Relaxed surfaces of AgPd3Ca4 (Im-3m)

Miller indices refer to the conventional cell with roughly a = 7.1 Å. A slab's termination, or an adsorbate's site, needn't be the most stable one. Unless it was free, the lattice is the bulk crystal's, which may come from another functional.

A (110) slab (3 Ag, 12 Ca and 9 Pd atoms), relaxed in r2SCAN with the first 8 atoms held:
24
Lattice="6.1432 0 0 -2.0477 5.7918 0 0 0 27.5597" pbc="T T F"
Ag 0 0 12.526
Ca 3.072 0 12.526
Ca -1.024 2.896 12.526
Pd 2.048 2.896 12.526
Ca 1.024 1.448 15.034
Pd 4.095 1.448 15.034
Pd 0 4.344 15.034
Ca 3.072 4.344 15.034
Ca 3.072 0 7.491
Ca -1.024 2.896 7.491
Ag 2.048 2.896 7.596
Pd 0 0 7.823
Pd 4.12 1.431 9.89
Pd -0.024 4.361 9.89
Ca 1.041 1.472 10.051
Ca 3.055 4.32 10.051
Ca 3.072 0 17.487
Ca -1.024 2.896 17.487
Pd 0 0 17.714
Ag 2.048 2.896 17.733
Pd 4.04 1.487 19.733
Pd 0.055 4.305 19.733
Ca 1.004 1.42 20.183
Ca 3.091 4.372 20.183

A (211) slab (4 Ag, 16 Ca and 12 Pd atoms), relaxed in r2SCAN with the first 12 atoms held:
32
Lattice="6.1432 0 0 0 10.0317 0 0 0 26.6036" pbc="T T F"
Ca 1.024 2.508 11.854
Pd 4.095 2.508 11.854
Ca 1.024 7.524 11.854
Pd 4.095 7.524 11.854
Ag 2.048 0 13.302
Ca 5.119 0 13.302
Pd 2.048 5.016 13.302
Ca 5.119 5.016 13.302
Pd 0 2.508 14.75
Ca 3.072 2.508 14.75
Pd 0 7.524 14.75
Ca 3.072 7.524 14.75
Ca 1.545 0 7.47
Ag 4.55 0 7.676
Ca 5.29 2.573 8.901
Ca 5.29 7.459 8.901
Pd 2.217 2.256 9.218
Pd 2.217 7.776 9.218
Pd 0.276 0 10.089
Ca 2.866 5.016 10.278
Ca 3.341 0 10.499
Ag 5.96 5.016 10.513
Pd 4.396 0 16.016
Ca 0.662 5.016 16.054
Ca 1.325 0 16.471
Ag 3.681 5.016 16.489
Pd 1.82 2.803 17.356
Pd 1.82 7.229 17.356
Ca 4.89 2.348 17.762
Ca 4.89 7.683 17.762
Pd 5.466 5.016 18.633
Ca 2.268 5.016 19.204

A (321) slab (6 Ag, 24 Ca and 18 Pd atoms), relaxed in r2SCAN with the first 16 atoms held:
48
Lattice="6.1432 0 0 -2.0477 15.3237 0 0 0 25.447" pbc="T T F"
Pd 2.048 6.02 11.302
Ca 5.119 6.02 11.302
Ca 1.024 13.682 11.302
Pd 4.095 13.682 11.302
Ag 0 3.284 12.25
Ca 3.072 3.284 12.25
Ca -1.024 10.946 12.25
Pd 2.048 10.946 12.25
Ca 1.024 0.547 13.197
Pd 4.095 0.547 13.197
Pd 0 8.209 13.197
Ca 3.072 8.209 13.197
Ca 1.024 5.473 14.145
Pd 4.095 5.473 14.145
Ag 0 13.135 14.145
Ca 3.072 13.135 14.145
Ca -0.445 9.429 7.43
Ca 3.399 1.928 7.509
Pd 0.269 1.298 7.919
Pd 2.486 9.013 7.934
Ca 3.324 6.372 8.329
Ca -0.708 14.073 8.432
Ag 2.38 14.503 8.384
Pd 0.219 6.875 8.716
Ca 0.719 3.92 9.156
Ca 2.894 11.533 9.276
Pd 3.821 3.783 9.609
Pd -0.163 11.392 9.593
Pd 2.141 1.213 10.122
Ag 4.318 8.811 10.079
Ca 5.187 1.057 10.458
Ca 1.203 8.752 10.505
Ca 0.864 10.372 14.943
Ca 4.969 2.731 15.005
Pd 1.898 2.663 15.306
Pd 3.87 10.314 15.346
Pd 0.193 0.107 15.858
Ag 2.23 7.817 15.967
Ca -0.846 7.601 16.228
Ca 1.241 15.263 16.183
Pd 1.677 12.389 16.692
Pd -0.234 4.638 16.774
Ca 2.812 5.022 16.99
Ca -1.371 12.812 17.126
Pd -0.415 10.201 17.471
Ag 3.895 2.448 17.826
Ca 0.748 2.066 17.916
Ca 2.589 10.003 18.03

A (111) slab (5 Ag, 20 Ca and 15 Pd atoms), relaxed in r2SCAN with the first 12 atoms held:
40
Lattice="10.0317 0 0 5.0159 8.6877 0 0 0 25.2586" pbc="T T F"
Pd 2.508 1.448 11.605
Pd 7.524 1.448 11.605
Pd 5.016 5.792 11.605
Ag 10.032 5.792 11.605
Ca 5.016 2.896 12.629
Ca 10.032 2.896 12.629
Ca 7.524 7.24 12.629
Ca 12.54 7.24 12.629
Ag 0 0 13.653
Pd 5.016 0 13.653
Pd 2.508 4.344 13.653
Pd 7.524 4.344 13.653
Ag 5.278 8.537 7.534
Pd 5.172 0.097 8.05
Pd 7.517 4.16 8.05
Ca 7.739 1.324 8.281
Ca 9.879 5.88 8.353
Ca 2.58 1.373 8.517
Ca 5.117 5.767 8.517
Ag 5.224 2.776 9.263
Pd 9.998 2.986 9.631
Pd 12.444 7.224 9.631
Pd 7.506 7.25 9.55
Ca 2.542 4.324 10.622
Ca 5.031 8.679 10.561
Ca 5.012 0.026 10.713
Ca 7.5 4.335 10.713
Ca 7.484 1.471 14.55
Ca 10.03 5.793 14.59
Ca 2.548 1.461 14.652
Ca 5.025 5.751 14.652
Pd 10.03 2.871 15.583
Pd 7.521 7.241 15.556
Pd 12.56 7.254 15.583
Ag 5.107 2.843 15.939
Ca 12.377 4.438 16.652
Ca 9.832 0.115 16.827
Ca 7.774 4.368 16.784
Ca 10.135 8.459 16.784
Pd 7.296 1.58 17.254
